Relaxed structures: Pm-3m AuZn(110) on Fm-3m BaS(100)

3 cells of AuZn(110) on 2 of BaS(100), with [1-10] along [011]; the film is strained by +1.7% and −4.1% in the plane and +2.3% along its normal. The learned potential PET-MAD placed the film on the substrate, for up to three pairs of terminations. DFT then relaxed up to 6 Å on each side of the interface, with the rest of the substrate held and the rest of the film rigid, and the same atoms of each slab alone.

The interface (18 Au, 12 Ba, 12 S and 18 Zn atoms), relaxed in r2SCAN+rVV10:
60
Lattice="4.517 0 0 0 9.034 0 0 0 44.8" pbc="T T F"
S 0.002 0.002 7.241
Ba 2.262 2.259 7.235
S 0.002 4.519 7.241
Ba 2.262 6.776 7.235
Ba 0.004 0.004 10.375
S 2.26 2.264 10.366
Ba 0.004 4.521 10.375
S 2.26 6.781 10.366
S 0 0 13.583
Ba 2.259 2.259 13.583
S 0 4.517 13.583
Ba 2.259 6.775 13.583
Ba 0 0 16.777
S 2.259 2.259 16.777
Ba 0 4.517 16.777
S 2.259 6.775 16.777
S 0.009 0.004 19.917
Ba 2.268 2.274 19.956
S 0.009 4.521 20.013
Ba 2.268 6.768 19.958
Ba 0.022 0.008 23.056
S 2.282 2.219 23.11
S 2.281 6.832 23.116
Ba 0.02 4.525 23.281
Zn 2.286 1.685 25.545
Zn 2.285 7.391 25.553
Au 0.048 0.021 26.222
Au 0.026 2.948 26.361
Zn 2.282 4.534 26.38
Au 0.025 6.127 26.364
Au 2.301 0.022 28.114
Au 2.281 2.94 28.498
Zn 0.021 4.537 28.53
Au 2.281 6.137 28.492
Zn 0.035 1.462 28.581
Zn 0.035 7.616 28.582
Zn 1.955 1.47 30.695
Zn 1.976 4.54 30.689
Zn 1.956 7.607 30.693
Au 4.194 0.022 30.812
Au 4.236 3.028 30.783
Au 4.235 6.05 30.78
Au 2.091 0.022 32.991
Zn 4.349 1.528 32.991
Au 2.091 3.034 32.991
Zn 4.349 4.539 32.991
Au 2.091 6.045 32.991
Zn 4.349 7.551 32.991
Au 4.347 0.022 35.226
Au 4.347 3.034 35.226
Au 4.347 6.045 35.226
Zn 2.091 1.528 35.268
Zn 2.091 4.539 35.268
Zn 2.091 7.551 35.268
Au 2.086 0.02 37.521
Au 2.086 3.031 37.521
Au 2.086 6.043 37.521
Zn 4.345 1.525 37.59
Zn 4.345 4.537 37.59
Zn 4.345 7.548 37.59

The strained slab of Pm-3m AuZn(110) alone (18 Au and 18 Zn atoms), relaxed in r2SCAN+rVV10:
36
Lattice="4.517 0 0 0 9.034 0 0 0 25.6" pbc="T T F"
Au 4.319 0.029 7.133
Zn 2.059 1.532 7.113
Au 4.318 3.04 7.136
Zn 2.059 4.546 7.116
Au 4.318 6.052 7.136
Zn 2.06 7.559 7.113
Zn 4.3 1.533 9.358
Zn 4.3 4.546 9.359
Zn 4.3 7.558 9.358
Au 2.042 0.029 9.48
Au 2.042 3.039 9.476
Au 2.042 6.053 9.476
Au 4.29 0.029 11.657
Zn 2.027 1.536 11.708
Au 4.289 3.04 11.655
Zn 2.026 4.546 11.706
Au 4.289 6.052 11.655
Zn 2.027 7.556 11.708
Au 2.137 0.029 13.922
Zn 4.395 1.535 13.922
Au 2.137 3.041 13.922
Zn 4.395 4.546 13.922
Au 2.137 6.052 13.922
Zn 4.395 7.558 13.922
Au 4.393 0.029 16.156
Zn 2.136 1.535 16.198
Au 4.393 3.041 16.156
Zn 2.136 4.546 16.198
Au 4.393 6.052 16.156
Zn 2.136 7.558 16.198
Au 2.131 0.027 18.451
Zn 4.39 1.532 18.52
Au 2.131 3.038 18.451
Zn 4.39 4.544 18.52
Au 2.131 6.05 18.451
Zn 4.39 7.555 18.52
